Relaxed point defects in Pr2SeS2 (Pnma)

Each is one defect in a periodic cell, named by the atoms that it adds and removes. Nearby atoms may have rearranged, and its site needn't be the most stable one. Unless it was free, the lattice is the bulk crystal's, which may come from another functional.

S in place of one Pr atom (Pr31S33Se16, charge +2, atomic moments summing to 0.7 μB), relaxed in r2SCAN+rVV10:
80
Lattice="7.6795 -8.1768 0 7.6795 8.1768 0 0 0 15.9714" pbc="T T T"
Pr 5.744 -5.107 0.683
Pr 5.709 -1.019 0.729
Pr 13.423 -1.024 0.682
Pr 5.707 3.07 0.726
S 8.634 -5.091 1.088
S 8.633 -1.029 1.056
S 8.628 3.076 1.056
S 8.635 7.14 1.083
Se 11.565 1.022 1.717
Se 3.876 -3.076 1.76
Se 11.555 -3.05 1.76
Se 3.868 1.026 1.772
Pr 8.781 1.025 3.106
Pr 8.748 -3.053 3.281
Pr 1.065 1.023 3.262
Pr 8.747 5.102 3.278
S 6.534 -5.082 3.478
S 14.213 -1.043 3.476
S 6.572 -0.93 3.543
S 6.571 2.979 3.542
S 10.349 -5.097 4.481
S 2.665 -1.031 4.48
S 10.34 -0.945 4.498
S 10.338 2.994 4.497
Pr 4.909 -3.019 4.684
Pr 12.603 1.025 4.657
Pr 4.908 5.07 4.682
Pr 4.834 1.022 4.791
Se 7.726 -7.154 6.218
Se 7.72 -2.986 6.244
Se 7.72 5.031 6.242
Se 7.563 1.026 6.661
S 4.844 -5.098 6.858
S 4.71 -1.019 6.908
S 12.522 -1.033 6.859
S 4.715 3.06 6.913
Pr 9.529 -5.068 7.254
Pr 1.85 -1.063 7.255
Pr 9.689 -1.045 7.275
Pr 9.691 3.093 7.277
Pr 5.681 -3.006 8.598
Pr 5.68 5.054 8.598
Pr 13.502 1.022 8.662
S 6.665 1.026 8.803
S 10.486 -3.014 9.106
S 10.591 1.023 9.074
S 10.488 5.058 9.109
S 2.63 1.024 9.153
Se 7.626 -5.046 9.723
Se 7.624 -0.852 9.697
Se 7.624 2.903 9.699
Se 7.629 7.094 9.726
Pr 10.446 -5.105 11.281
Pr 2.778 -1.03 11.278
Pr 10.531 -0.996 11.318
S 4.98 1.026 11.34
Pr 10.524 3.039 11.32
S 5.014 -3.047 11.428
S 5.01 5.084 11.427
S 12.708 1.029 11.461
S 8.785 -2.972 12.42
S 8.787 5.026 12.422
S 1.143 1.016 12.491
S 8.804 1.019 12.468
Pr 6.63 -5.095 12.697
Pr 6.54 -0.986 12.749
Pr 14.297 -1.032 12.693
Pr 6.549 3.036 12.751
Se 3.78 -1.02 14.212
Se 11.486 -1.031 14.203
Se 3.785 3.068 14.205
Se 11.497 3.079 14.199
S 6.72 -7.153 14.861
S 6.71 -3.052 14.867
S 6.702 1.023 14.896
S 6.71 5.102 14.864
Pr 9.641 1.029 15.237
Pr 9.613 -3.069 15.254
Pr 1.933 1.029 15.295
Pr 9.612 5.108 15.257

Se in place of one Pr atom (Pr31S32Se17, charge +1), relaxed in r2SCAN+rVV10:
80
Lattice="7.6795 -8.1768 0 7.6795 8.1768 0 0 0 15.9714" pbc="T T T"
Pr 5.752 -5.122 0.682
Pr 5.721 -1.022 0.718
Pr 13.431 -1.022 0.68
Pr 5.719 3.056 0.717
S 8.645 -5.106 1.084
S 8.64 -1.035 1.059
S 8.639 3.067 1.058
S 8.647 7.139 1.081
Se 3.882 -3.08 1.744
Se 11.567 -3.063 1.743
Se 11.557 1.015 1.717
Se 3.875 1.017 1.761
Pr 8.76 1.018 3.152
Pr 8.755 -3.069 3.283
Pr 1.074 1.016 3.271
Pr 8.75 5.104 3.285
S 6.539 -5.095 3.471
S 6.566 -0.966 3.518
S 14.219 -1.039 3.467
S 6.568 3 3.516
S 10.357 -5.115 4.494
S 2.679 -1.028 4.492
S 10.344 -0.97 4.483
S 10.339 3 4.482
Pr 4.913 -3.032 4.689
Pr 12.6 1.021 4.665
Pr 4.911 5.074 4.686
Pr 4.873 1.021 4.806
Se 7.708 -7.156 6.211
Se 7.719 -3.04 6.23
Se 7.721 5.076 6.233
Se 7.57 1.022 6.585
S 4.81 -5.113 6.855
S 4.743 -1.046 6.879
S 12.488 -1.025 6.855
S 4.742 3.089 6.876
Pr 9.55 -5.125 7.301
Pr 1.871 -1.012 7.3
Pr 9.629 -1.037 7.253
Pr 9.629 3.076 7.254
Pr 5.663 -3.03 8.604
Pr 5.662 5.071 8.603
Pr 13.489 1.016 8.665
Se 6.401 1.014 8.929
S 10.465 -3.002 9.099
S 2.787 1.019 9.093
S 10.563 1.019 9.081
S 10.468 5.042 9.097
Se 7.577 -5.026 9.719
Se 7.613 -0.931 9.721
Se 7.607 2.965 9.719
Se 7.583 7.064 9.72
Pr 10.436 -5.143 11.202
Pr 2.764 -1.004 11.204
Pr 10.52 -1.009 11.308
S 5.105 1.011 11.337
Pr 10.514 3.04 11.307
S 4.983 -3.037 11.435
S 4.979 5.064 11.436
S 12.699 1.019 11.46
S 8.805 -3.016 12.428
S 8.806 5.05 12.427
S 1.146 1.014 12.471
S 8.818 1.014 12.466
Pr 6.624 -5.099 12.669
Pr 14.3 -1.044 12.667
Pr 6.584 -1.027 12.755
Pr 6.588 3.059 12.751
Se 3.792 -1.006 14.178
Se 11.496 -1.036 14.204
Se 3.799 3.041 14.173
Se 11.501 3.069 14.201
S 6.725 -7.161 14.851
S 6.724 -3.073 14.87
S 6.716 1.015 14.885
S 6.724 5.103 14.867
Pr 9.643 1.018 15.243
Pr 9.632 -3.085 15.252
Pr 1.939 1.021 15.281
Pr 9.629 5.11 15.253

Se in place of one Pr atom (Pr31S32Se17, charge -1), loosely relaxed in r2SCAN+rVV10:
80
Lattice="7.6795 -8.1768 0 7.6795 8.1768 0 0 0 15.9714" pbc="T T T"
Pr 5.742 -5.113 0.682
Pr 5.742 -1.021 0.691
Pr 13.437 -1.029 0.676
Pr 5.755 3.07 0.665
S 8.647 -5.115 1.069
S 0.978 -1.024 1.082
S 8.646 -1.03 1.078
S 8.656 3.065 1.079
Se 3.897 -3.068 1.742
Se 11.574 -3.068 1.719
Se 3.91 1.032 1.743
Se 11.586 1.015 1.744
Pr 8.748 -3.061 3.268
Pr 1.101 1.019 3.269
Pr 8.771 1.026 3.301
Pr 8.763 5.109 3.281
S 6.55 3.088 3.446
S 6.547 -5.107 3.468
S 6.538 -1.013 3.467
S 14.232 -1.006 3.469
S 10.359 -5.104 4.448
S 2.718 -1.022 4.483
S 10.405 -1.042 4.471
S 10.4 3.091 4.492
Pr 4.925 -3.055 4.7
Pr 12.608 1.03 4.709
Pr 4.909 5.105 4.71
Pr 4.961 1.073 4.787
Se 7.743 -7.128 6.218
Se 7.708 -3.04 6.221
Se 7.75 1.028 6.15
Se 7.729 5.107 6.213
S 4.751 3.136 6.829
S 4.786 -5.092 6.898
S 4.76 -0.964 6.867
S 12.488 -1.023 6.885
Pr 9.593 -5.051 7.245
Pr 9.563 -0.98 7.235
Pr 1.87 -1.029 7.261
Pr 9.521 3.036 7.299
Pr 5.72 -2.97 8.697
Pr 13.467 1.02 8.66
Pr 5.804 4.971 8.678
S 10.516 -3.01 9.088
S 10.563 1.004 9.078
S 2.838 1.06 9.086
S 10.536 5.113 9.064
Se 5.254 0.212 9.245
Se 7.632 -5.082 9.71
Se 7.565 -0.95 9.745
Se 7.627 7.142 9.708
Se 7.669 3.013 9.778
Pr 10.426 -5.083 11.234
Pr 2.816 -1.031 11.191
Pr 10.411 3.071 11.226
Pr 10.481 -0.999 11.264
S 4.973 -3.091 11.488
S 4.975 1.02 11.483
S 12.67 1.017 11.455
S 4.983 5.118 11.46
S 8.828 -3.049 12.472
S 1.161 1.027 12.469
S 8.837 0.999 12.497
S 8.859 5.151 12.496
Pr 6.676 3.113 12.62
Pr 6.606 -5.127 12.663
Pr 6.634 -1.058 12.72
Pr 14.323 -1.015 12.658
Se 3.823 -1.026 14.205
Se 11.502 -1.023 14.203
Se 3.816 3.047 14.162
Se 11.483 3.056 14.211
S 6.728 1.023 14.845
S 6.745 5.112 14.849
S 6.736 -7.158 14.857
S 6.74 -3.081 14.864
Pr 9.65 -3.072 15.266
Pr 1.965 1.012 15.263
Pr 9.637 1.015 15.277
Pr 9.647 5.111 15.276

Se in place of one Pr atom (Pr31S32Se17, charge -3), relaxed in r2SCAN+rVV10:
80
Lattice="7.6795 -8.1768 0 7.6795 8.1768 0 0 0 15.9714" pbc="T T T"
Pr 5.777 -5.106 0.722
Pr 5.733 -1.023 0.654
Pr 13.46 -1.027 0.722
Pr 5.737 3.068 0.66
S 8.635 -4.996 1.018
S 8.644 -0.988 1.029
S 8.647 3.036 1.035
S 8.638 7.042 1.015
Se 3.891 -3.074 1.676
Se 11.571 -3.058 1.674
Se 4.001 1.021 1.682
Se 11.584 1.021 1.712
Pr 8.68 -3.067 3.177
Pr 8.706 5.127 3.196
Pr 8.819 1.021 3.258
S 6.578 -1.047 3.448
S 6.514 -5.037 3.475
S 14.204 -1.09 3.474
S 6.584 3.085 3.454
S 10.394 -4.742 4.513
S 2.712 -1.349 4.529
S 10.38 -1.023 4.456
S 10.384 3.051 4.46
Pr 5.034 1.012 4.607
Se 2.255 1.107 4.607
Pr 4.924 -3.1 4.701
Pr 12.718 1.022 4.653
Pr 4.95 5.152 4.703
Se 7.768 1.019 6.219
Se 7.688 -3.085 6.256
Se 7.694 5.116 6.262
Se 7.439 -7.183 6.504
S 4.815 -0.999 6.897
S 12.411 -1.046 6.908
S 4.807 3.036 6.886
S 12.416 3.079 6.905
Pr 9.518 -5.209 7.208
Pr 9.556 -1.061 7.248
Pr 1.855 -0.948 7.218
Pr 9.56 3.09 7.251
Pr 5.748 1.023 8.647
Pr 5.748 -3.064 8.653
Pr 13.358 1.021 8.746
Pr 5.745 5.094 8.654
S 10.515 -3.124 9.052
S 2.838 -3.021 9.055
S 2.844 1.019 9.097
S 10.483 1.017 9.087
Se 7.61 -1.026 9.727
Se 7.614 3.064 9.728
Se 7.589 -5.112 9.771
Se 7.587 7.147 9.774
Pr 10.416 -1.035 11.24
Pr 10.416 3.07 11.244
Pr 10.401 -5.127 11.252
Pr 2.72 -1.014 11.256
S 4.942 -3.065 11.446
S 4.957 1.02 11.44
S 4.939 5.106 11.446
S 12.597 1.019 11.527
S 8.808 1.018 12.45
S 8.802 -3.06 12.451
S 1.123 1.02 12.537
S 8.8 5.097 12.452
Pr 6.586 -5.112 12.687
Pr 6.571 -1.024 12.662
Pr 14.263 -1.022 12.687
Pr 6.571 3.067 12.662
Se 3.764 -0.988 14.185
Se 11.48 -1.022 14.18
Se 3.769 3.032 14.183
Se 11.485 3.066 14.179
S 6.698 -3.053 14.807
S 6.727 1.023 14.807
S 6.696 5.094 14.808
S 14.386 1.022 14.882
Pr 9.613 -3.07 15.232
Pr 9.634 1.026 15.228
Pr 9.609 5.108 15.234
Pr 1.899 1.026 15.433

Se in place of one Pr atom (Pr31S32Se17, charge +2, atomic moments summing to 0.6 μB), relaxed in r2SCAN+rVV10:
80
Lattice="7.6795 -8.1768 0 7.6795 8.1768 0 0 0 15.9714" pbc="T T T"
Pr 5.748 -5.115 0.684
Pr 5.721 -1.024 0.719
Pr 13.427 -1.03 0.682
Pr 5.72 3.06 0.718
S 8.645 -5.103 1.084
S 8.637 -1.031 1.062
S 8.635 3.064 1.06
S 8.645 7.138 1.082
Se 3.882 -3.078 1.747
Se 11.562 -3.063 1.747
Se 11.566 1.015 1.717
Se 3.877 1.019 1.765
Pr 8.772 1.019 3.147
Pr 8.751 -3.062 3.274
Pr 1.079 1.016 3.263
Pr 8.75 5.097 3.273
S 6.541 -5.093 3.475
S 6.565 -0.96 3.524
S 14.22 -1.046 3.472
S 6.565 2.996 3.523
S 10.366 -5.101 4.488
S 2.684 -1.04 4.485
S 10.352 -0.972 4.486
S 10.35 3.005 4.485
Pr 4.913 -3.033 4.681
Pr 12.603 1.019 4.653
Pr 4.911 5.07 4.68
Pr 4.869 1.017 4.791
Se 7.719 -7.157 6.212
Se 7.704 -3.004 6.234
Se 7.704 5.036 6.233
Se 7.598 1.02 6.555
S 4.829 -5.106 6.856
S 4.712 -0.992 6.939
S 12.507 -1.036 6.855
S 4.718 3.021 6.946
Pr 1.842 -1.069 7.249
Pr 9.523 -5.073 7.251
Pr 9.655 -1.036 7.256
Pr 9.656 3.07 7.258
Pr 5.676 -3.022 8.6
Pr 5.674 5.06 8.597
Pr 13.479 1.017 8.653
Se 6.468 1.02 8.863
S 10.478 -3.015 9.097
S 2.595 1.016 9.146
S 10.574 1.017 9.077
S 10.479 5.049 9.098
Se 7.618 -5.06 9.722
Se 7.63 -0.928 9.712
Se 7.63 2.968 9.714
Se 7.623 7.098 9.724
Pr 10.436 -5.089 11.264
Pr 2.762 -1.057 11.264
Pr 10.522 -0.998 11.31
S 5.046 1.015 11.257
Pr 10.522 3.027 11.31
S 5.005 -3.058 11.428
S 5.006 5.092 11.425
S 12.705 1.018 11.457
S 8.795 -2.997 12.428
S 8.796 5.03 12.428
S 1.156 1.016 12.481
S 8.809 1.016 12.466
Pr 6.623 -5.106 12.695
Pr 6.571 -1.015 12.743
Pr 14.301 -1.032 12.695
Pr 6.573 3.051 12.742
Se 3.797 -1.016 14.178
Se 11.494 -1.035 14.201
Se 3.797 3.051 14.175
Se 11.498 3.071 14.201
S 6.731 -7.159 14.855
S 6.721 -3.064 14.865
S 6.703 1.016 14.875
S 6.722 5.097 14.863
Pr 9.639 1.019 15.243
Pr 9.627 -3.075 15.257
Pr 1.943 1.019 15.288
Pr 9.625 5.107 15.259

Se in place of one Pr atom (Pr31S32Se17, charge -2, atomic moments summing to 0.7 μB), relaxed in r2SCAN+rVV10:
80
Lattice="7.6795 -8.1768 0 7.6795 8.1768 0 0 0 15.9714" pbc="T T T"
Pr 5.768 -5.105 0.712
Pr 5.711 -1.014 0.666
Pr 13.45 -1.031 0.713
Pr 5.717 3.06 0.672
S 8.623 -4.988 1.018
S 8.627 -0.989 1.038
S 8.63 3.037 1.043
S 8.623 7.034 1.02
Se 3.88 -3.074 1.686
Se 11.559 -3.062 1.689
Se 3.958 1.023 1.739
Se 11.573 1.019 1.712
Pr 8.665 -3.054 3.169
Pr 8.689 5.112 3.188
Pr 8.793 1.022 3.251
S 6.504 -5.034 3.47
S 14.187 -1.099 3.471
S 6.555 -1.028 3.466
S 6.556 3.066 3.471
S 10.341 -4.776 4.51
S 2.68 -1.335 4.522
S 10.373 -1.017 4.457
S 10.377 3.047 4.46
Pr 12.683 1.023 4.603
Se 2.099 1.09 4.566
Pr 4.918 -3.104 4.687
Pr 4.992 1.009 4.654
Pr 4.932 5.151 4.686
Se 7.737 1.017 6.214
Se 7.707 -3.079 6.257
Se 7.709 5.11 6.258
Se 7.573 -7.172 6.361
S 4.811 -1.001 6.89
S 12.46 -1.011 6.886
S 4.802 3.037 6.882
S 12.461 3.05 6.889
Pr 9.571 -1.034 7.244
Pr 9.572 3.066 7.246
Pr 9.572 -5.148 7.28
Pr 1.903 -0.999 7.271
Pr 5.771 -3.062 8.65
Pr 5.77 5.103 8.648
Pr 5.767 1.018 8.666
Pr 13.395 1.019 8.725
S 10.54 -3.088 9.058
S 2.861 1.017 9.099
S 10.521 1.017 9.081
S 10.539 5.124 9.058
Se 7.611 -5.117 9.747
Se 7.627 -1.026 9.725
Se 7.624 3.067 9.722
Se 7.609 7.155 9.748
Pr 10.418 -5.126 11.278
Pr 2.738 -1.014 11.276
Pr 10.425 -1.03 11.251
Pr 10.424 3.066 11.251
S 4.956 -3.067 11.443
S 4.964 1.021 11.448
S 4.956 5.109 11.443
S 12.629 1.021 11.485
S 8.802 -3.064 12.448
S 8.801 5.102 12.449
S 1.13 1.02 12.541
S 8.806 1.02 12.453
Pr 6.592 -5.111 12.695
Pr 6.575 -1.023 12.671
Pr 14.271 -1.023 12.694
Pr 6.574 3.067 12.672
Se 3.762 -0.988 14.199
Se 11.481 -1.017 14.176
Se 3.763 3.03 14.201
Se 11.479 3.063 14.175
S 6.691 -3.043 14.813
S 6.714 1.023 14.82
S 6.689 5.086 14.814
S 14.381 1.02 14.88
Pr 9.606 -3.063 15.232
Pr 9.624 1.024 15.232
Pr 9.603 5.108 15.236
Pr 1.886 1.022 15.446

Pr in place of one S atom (Pr33S31Se16, charge +1), loosely relaxed in r2SCAN+rVV10:
80
Lattice="7.6795 -8.1768 0 7.6795 8.1768 0 0 0 15.9714" pbc="T T T"
Pr 5.753 -5.117 0.72
Pr 5.74 -1.002 0.726
Pr 13.43 -1.013 0.72
Pr 5.74 3.043 0.726
S 8.639 -5.119 1.089
S 0.96 -1.018 1.089
S 8.648 -1.011 1.113
S 8.647 3.056 1.118
Se 3.845 1.021 1.733
Se 11.574 1.021 1.743
Se 3.895 -3.074 1.753
Se 11.574 -3.059 1.75
Pr 8.73 -3.063 3.275
Pr 1.057 1.02 3.275
Pr 8.729 1.018 3.297
Pr 8.73 5.101 3.277
S 6.533 -5.118 3.494
S 6.526 -1.016 3.498
S 14.209 -1.021 3.492
S 6.524 3.058 3.498
S 10.348 -5.1 4.486
S 2.667 -1.031 4.487
S 10.346 -1.021 4.494
S 10.348 3.069 4.495
Pr 12.547 1.025 4.648
Pr 4.879 -3.059 4.665
Pr 4.874 1.026 4.679
Pr 4.88 5.109 4.668
Se 7.692 -3.053 6.225
Se 7.691 5.095 6.227
Se 7.709 -7.154 6.261
Se 7.711 1.021 6.253
S 12.433 -1.053 6.844
S 12.434 3.094 6.848
S 4.743 -0.956 6.86
S 4.747 3.003 6.865
Pr 9.564 -5.078 7.254
Pr 1.882 -1.057 7.255
Pr 9.543 -1.028 7.293
Pr 9.543 3.066 7.294
Pr 13.313 1.019 8.497
Pr 5.664 -2.956 8.602
Pr 5.668 5.011 8.604
Pr 5.813 1.021 8.707
S 10.535 -3.071 9.118
S 10.553 1.021 9.133
S 10.533 5.11 9.116
S 2.809 1.02 9.168
Se 7.564 -4.808 9.639
Se 7.626 -1.018 9.734
Se 7.62 3.061 9.732
Se 7.573 6.85 9.654
Pr 8.24 -7.15 10.746
Pr 10.5 -1.022 11.291
Pr 10.491 3.06 11.293
Pr 10.661 -4.952 11.417
Pr 2.982 -1.184 11.418
S 12.988 1.019 11.42
S 5.024 -3.061 11.483
S 5.007 1.021 11.494
S 5.027 5.093 11.484
S 8.837 -3.025 12.508
S 8.889 1.018 12.492
S 8.839 5.071 12.511
Pr 6.694 -0.965 12.693
Pr 6.699 3.007 12.694
Pr 6.57 -4.908 12.873
Pr 6.563 6.952 12.867
Se 11.498 -1.013 14.225
Se 11.503 3.057 14.223
Se 3.816 -1.021 14.26
Se 3.826 3.058 14.255
S 6.782 -7.156 14.802
S 6.737 -3.01 14.938
S 6.746 1.021 14.884
S 6.736 5.051 14.937
Pr 1.941 1.02 15.24
Pr 9.644 -3.064 15.305
Pr 9.629 1.022 15.306
Pr 9.645 5.096 15.307

Pr in place of one S atom (Pr33S31Se16, charge +3), relaxed in r2SCAN+rVV10:
80
Lattice="7.6795 -8.1768 0 7.6795 8.1768 0 0 0 15.9714" pbc="T T T"
Pr 5.828 -5.168 0.676
Pr 13.502 -0.967 0.675
Pr 5.639 -1.426 0.927
S 8.472 -0.893 0.928
S 8.453 2.918 0.931
Pr 5.605 3.449 0.947
S 8.726 -5.136 1.095
S 1.04 -1.009 1.1
Se 4.21 1.003 1.457
Se 3.775 -3.332 1.806
Se 11.451 -2.79 1.811
Se 11.648 1.026 1.814
Pr 8.76 -3.079 3.337
Pr 1.067 1.018 3.343
Pr 8.708 1.021 3.27
Pr 8.754 5.114 3.339
S 6.565 -5.107 3.467
S 14.241 -1.029 3.468
S 6.559 -1.064 3.563
S 6.554 3.129 3.573
S 10.431 -5.139 4.461
S 2.748 -0.997 4.463
S 10.357 -0.985 4.495
S 10.359 3.034 4.494
Pr 12.604 1.024 4.73
Pr 4.919 -3.1 4.751
Pr 4.949 1.022 4.755
Pr 4.914 5.15 4.76
Se 7.738 -7.153 6.234
Se 7.752 -3.093 6.235
Se 7.712 1.02 6.248
Se 7.752 5.138 6.241
S 4.818 -1.022 6.903
S 12.48 -0.996 6.879
S 12.481 3.038 6.878
S 4.818 3.064 6.906
Pr 9.603 -5.123 7.292
Pr 1.922 -1.01 7.293
Pr 9.591 -1.019 7.277
Pr 9.59 3.065 7.276
Pr 5.78 -3.107 8.627
Pr 5.78 5.153 8.63
Pr 5.798 1.021 8.708
Pr 13.448 1.016 8.7
S 10.557 -3.063 9.062
S 2.946 1.019 9.117
S 10.511 1.025 9.13
S 10.554 5.103 9.067
Se 7.654 -5.131 9.727
Se 7.667 -1.044 9.696
Se 7.664 3.086 9.702
Se 7.657 7.17 9.732
Pr 10.489 -5.124 11.213
Pr 2.812 -1.024 11.211
Pr 10.434 -1.037 11.255
Pr 10.426 3.064 11.268
S 4.91 -3.23 11.39
S 12.588 -2.916 11.394
S 12.611 1.02 11.486
S 5.067 1.019 11.663
Pr 6.638 -1.383 12.386
Pr 6.641 3.422 12.398
S 8.907 -3.147 12.491
S 1.21 1.016 12.491
S 8.904 5.196 12.495
Pr 6.651 -5.185 12.633
Pr 14.325 -0.956 12.634
S 8.352 1.03 13.034
Se 3.917 -1.075 14.244
Se 11.524 -1.092 14.177
Se 3.912 3.113 14.243
Se 11.526 3.126 14.179
Pr 5.858 1.026 14.581
S 6.742 -7.162 14.845
S 6.732 -3.112 14.826
S 6.726 5.14 14.84
Pr 9.584 -3.03 15.297
Pr 1.911 1.013 15.289
Pr 9.581 5.06 15.298
Pr 9.99 1.018 15.381

Pr in place of one S atom (Pr33S31Se16, charge +5), loosely relaxed in r2SCAN+rVV10:
80
Lattice="7.6795 -8.1768 0 7.6795 8.1768 0 0 0 15.9714" pbc="T T T"
Pr 5.786 -5.164 0.691
Pr 13.465 -0.974 0.689
Pr 5.699 -1.4 0.971
Pr 5.698 3.442 0.975
S 8.709 -5.131 1.094
S 1.031 -1.002 1.092
S 8.532 -0.954 1.061
S 8.533 3 1.063
Se 4.227 1.02 1.303
Se 3.801 -3.269 1.803
Se 11.478 -2.865 1.803
Se 11.633 1.02 1.833
Pr 8.711 1.02 3.331
Pr 8.768 -3.074 3.356
Pr 1.021 1.02 3.355
Pr 8.768 5.114 3.356
S 6.558 -5.094 3.468
S 14.238 -1.039 3.467
S 6.539 -1.062 3.59
S 6.54 3.107 3.591
S 10.438 -5.164 4.434
S 2.758 -0.97 4.434
S 10.372 -0.995 4.505
S 10.373 3.035 4.505
Pr 12.61 1.023 4.738
Pr 4.911 -3.108 4.752
Pr 4.942 1.023 4.778
Pr 4.911 5.154 4.752
Se 7.723 -7.153 6.226
Se 7.742 -3.076 6.234
Se 7.742 5.121 6.233
Se 7.7 1.022 6.254
S 4.81 -1.023 6.902
S 12.482 -1 6.893
S 12.482 3.045 6.894
S 4.811 3.069 6.903
Pr 9.583 -5.118 7.255
Pr 1.902 -1.014 7.254
Pr 9.589 -1.012 7.265
Pr 9.589 3.057 7.264
Pr 5.803 -3.096 8.61
Pr 5.79 1.021 8.649
Pr 5.802 5.143 8.61
Pr 13.47 1.021 8.685
S 2.883 -3.07 9.054
S 10.562 -3.059 9.054
S 2.92 1.023 9.069
S 10.519 1.023 9.13
Se 7.663 -5.121 9.729
Se 7.688 -1.005 9.721
Se 7.69 3.051 9.718
Se 7.664 7.165 9.731
Pr 10.429 -5.135 11.162
Pr 10.467 -1.064 11.209
Pr 2.752 -0.997 11.162
Pr 10.467 3.107 11.209
S 4.926 -3.196 11.385
S 4.925 5.238 11.386
S 12.612 1.023 11.468
S 4.99 1.024 11.571
Pr 6.694 -1.4 12.362
Pr 6.7 3.445 12.356
S 8.887 -3.135 12.479
S 1.161 1.021 12.493
S 8.888 5.181 12.479
Pr 6.612 -5.19 12.652
Pr 14.291 -0.944 12.651
S 8.025 1.023 13.347
Se 3.807 -1.188 14.194
Se 11.451 -1.041 14.158
Se 11.45 3.086 14.156
Se 3.798 3.233 14.193
Pr 5.383 1.026 14.405
S 6.689 -3.098 14.835
S 14.333 1.021 14.837
S 6.689 5.134 14.834
Pr 9.527 -2.981 15.309
Pr 1.763 1.023 15.293
Pr 9.528 5.026 15.309
Pr 9.924 1.022 15.462

Pr in place of one S atom (Pr33S31Se16, charge +2, atomic moments summing to 0.4 μB), loosely relaxed in r2SCAN+rVV10:
80
Lattice="7.6795 -8.1768 0 7.6795 8.1768 0 0 0 15.9714" pbc="T T T"
Pr 5.756 -5.114 0.717
Pr 5.748 -1.001 0.734
Pr 13.436 -1.016 0.716
Pr 5.748 3.043 0.734
S 8.64 -5.111 1.105
S 0.963 -1.025 1.105
S 8.652 -1.013 1.112
S 8.651 3.057 1.116
Se 3.903 -3.078 1.742
Se 11.581 -3.055 1.74
Se 11.589 1.02 1.719
Se 3.851 1.02 1.759
Pr 8.733 -3.06 3.285
Pr 1.047 1.02 3.31
Pr 8.728 1.019 3.297
Pr 8.733 5.099 3.285
S 6.529 -5.116 3.49
S 6.529 -1.016 3.501
S 14.207 -1.021 3.488
S 6.528 3.057 3.501
S 10.352 -5.099 4.493
S 2.671 -1.034 4.494
S 10.35 -1.016 4.489
S 10.352 3.064 4.49
Pr 12.55 1.024 4.645
Pr 4.882 -3.061 4.662
Pr 4.884 1.025 4.695
Pr 4.883 5.108 4.664
Se 7.693 -3.062 6.228
Se 7.692 5.102 6.229
Se 7.697 -7.154 6.264
Se 7.707 1.02 6.25
S 12.434 -1.047 6.843
S 12.436 3.088 6.847
S 4.745 -0.955 6.872
S 4.747 3 6.877
Pr 9.56 -5.091 7.257
Pr 1.878 -1.045 7.257
Pr 9.54 -1.025 7.283
Pr 9.54 3.063 7.284
Pr 13.302 1.018 8.511
Pr 5.679 -2.97 8.584
Pr 5.683 5.022 8.586
Pr 5.814 1.019 8.712
S 10.535 -3.068 9.105
S 10.542 1.02 9.125
S 10.534 5.108 9.104
S 2.782 1.02 9.197
Se 7.555 -4.864 9.655
Se 7.629 -1.028 9.738
Se 7.623 3.069 9.734
Se 7.561 6.908 9.665
Pr 8.271 -7.151 10.874
Pr 10.476 -1.014 11.271
Pr 10.468 3.052 11.272
Pr 10.667 -4.919 11.396
Pr 2.986 -1.215 11.396
S 12.969 1.022 11.426
S 5.021 -3.047 11.455
S 4.996 1.023 11.496
S 5.024 5.083 11.455
S 8.832 -3.034 12.504
S 8.881 1.017 12.492
S 8.835 5.079 12.507
Pr 6.688 -0.956 12.689
Pr 6.694 2.999 12.691
Pr 6.519 -4.88 12.86
Pr 6.518 6.924 12.857
Se 3.802 -1.016 14.244
Se 11.501 -1.014 14.215
Se 3.812 3.056 14.239
Se 11.505 3.059 14.212
S 6.892 -7.155 14.702
S 6.726 -3 14.933
S 6.739 1.02 14.883
S 6.725 5.041 14.932
Pr 9.635 -3.065 15.305
Pr 2.011 1.022 15.346
Pr 9.626 1.023 15.307
Pr 9.636 5.098 15.306

Pr in place of one S atom (Pr33S31Se16, charge +4, atomic moments summing to 0.6 μB), relaxed in r2SCAN+rVV10:
80
Lattice="7.6795 -8.1768 0 7.6795 8.1768 0 0 0 15.9714" pbc="T T T"
Pr 5.829 -5.182 0.676
Pr 13.508 -0.959 0.675
S 8.45 -0.878 0.923
S 8.45 2.916 0.921
Pr 5.611 -1.437 0.963
Pr 5.609 3.475 0.963
S 8.727 -5.125 1.099
S 1.047 -1.014 1.097
Se 4.214 1.018 1.455
Se 3.769 -3.358 1.808
Se 11.447 -2.779 1.807
Se 11.641 1.018 1.811
Pr 8.766 -3.078 3.343
Pr 1.053 1.017 3.341
Pr 8.708 1.018 3.265
Pr 8.765 5.114 3.343
S 6.56 -5.093 3.463
S 14.24 -1.043 3.463
S 6.556 -1.087 3.572
S 6.556 3.129 3.572
S 10.431 -5.15 4.456
S 2.753 -0.99 4.457
S 10.361 -0.984 4.492
S 10.362 3.021 4.49
Pr 12.616 1.022 4.723
Pr 4.909 -3.108 4.763
Pr 4.957 1.022 4.752
Pr 4.908 5.152 4.761
Se 7.743 -7.156 6.236
Se 7.749 -3.093 6.238
Se 7.715 1.02 6.243
Se 7.748 5.137 6.236
S 4.819 -1.023 6.906
S 12.483 -0.989 6.886
S 12.48 3.03 6.885
S 4.816 3.064 6.905
Pr 9.601 -5.117 7.287
Pr 1.922 -1.018 7.287
Pr 9.592 -1.026 7.268
Pr 9.591 3.067 7.268
Pr 5.788 -3.112 8.62
Pr 5.786 5.147 8.619
Pr 5.809 1.023 8.682
Pr 13.464 1.023 8.704
S 10.561 -3.057 9.071
S 2.955 1.021 9.115
S 10.511 1.02 9.136
S 10.563 5.099 9.071
Se 7.67 -5.129 9.735
Se 7.67 -1.043 9.7
Se 7.676 3.084 9.702
Se 7.663 7.169 9.731
Pr 10.473 -5.129 11.202
Pr 2.79 -1.01 11.2
Pr 10.434 3.072 11.25
Pr 10.426 -1.036 11.251
S 4.929 -3.213 11.392
S 12.607 -2.92 11.391
S 12.612 1.018 11.488
S 5.056 1.02 11.648
Pr 6.648 -1.364 12.382
Pr 6.646 3.408 12.376
S 8.898 -3.15 12.495
S 1.209 1.02 12.503
S 8.9 5.183 12.493
Pr 6.635 -5.184 12.65
Pr 14.319 -0.953 12.65
S 8.354 1.021 13.034
Se 3.919 -1.068 14.249
Se 11.528 -1.094 14.172
Se 3.915 3.107 14.25
Se 11.524 3.133 14.172
Pr 5.84 1.023 14.621
S 6.735 -7.159 14.841
S 6.723 -3.102 14.835
S 6.722 5.135 14.834
Pr 9.578 -3.015 15.299
Pr 1.903 1.019 15.299
Pr 9.577 5.054 15.298
Pr 10.004 1.019 15.38
